Computed properties of ErWO4 (Cmmm)

This crystal was modelled from ScWO4 (Cmmm; itself a constructed crystal) by replacing Sc by Er.

Structure relaxed by PBEsol in a DFT program. Relaxed separately: the machine-learned potential MACE-MPA-0.

Computing times, on virtual CPUs of a shared AMD EPYC server
Method | k-points | One run
PBEsol | 7×7×12 | 2 min on 1 CPU
HSE06 | 7×7×11 | 2.6 min on 12 CPUs
MACE-MPA-0 | n/a | under 1 s on 1 CPU
One run is the wall time to compute the 6-atom cell from scratch, at fixed geometry with those k-points, plus any analysis of its bands, orbitals and charges, which differs between methods.

PBEsol often misses the gap of magnetic compounds like this one. PBEsol: Without U the 4f levels lie too near the Fermi level. Bulk ErWO4 was computed with parallel spins. At its relaxed geometry under PBEsol, the lower of two antiparallel starts ends about 55 meV per magnetic atom higher, and no other order was tried.

Property | PBEsol | MACE-MPA-0
Formation energy (eV/atom) | −2.617 | n/a
Spin moment per atom (μB) | 0.33 | n/a
Volume per atom (Å³) | 12.85 | 13.35
Bulk modulus (GPa) | n/a | 176

It has no band gap in PBEsol. r2SCAN in a DFT program has no result, as its electronic state failed the program's own checks.

At 0 K, MACE-MPA-0 finds no imaginary vibration in a supercell of 48 atoms.

The crystal is orthorhombic (Cmmm). Its primitive cell in extended XYZ format, in Å:
6
Lattice="3.4175 -3.4975 0 3.4175 3.4975 0 0 0 3.2251" pbc="T T T"
O 1.536 0 1.613
O 5.299 0 1.613
O 3.417 -1.225 0
O 3.417 1.225 0
Er 0 0 0
W 3.417 0 1.613

Er has 6 O at 2.23 to 2.27 Å; W has 6 O at 1.88 to 2.03 Å.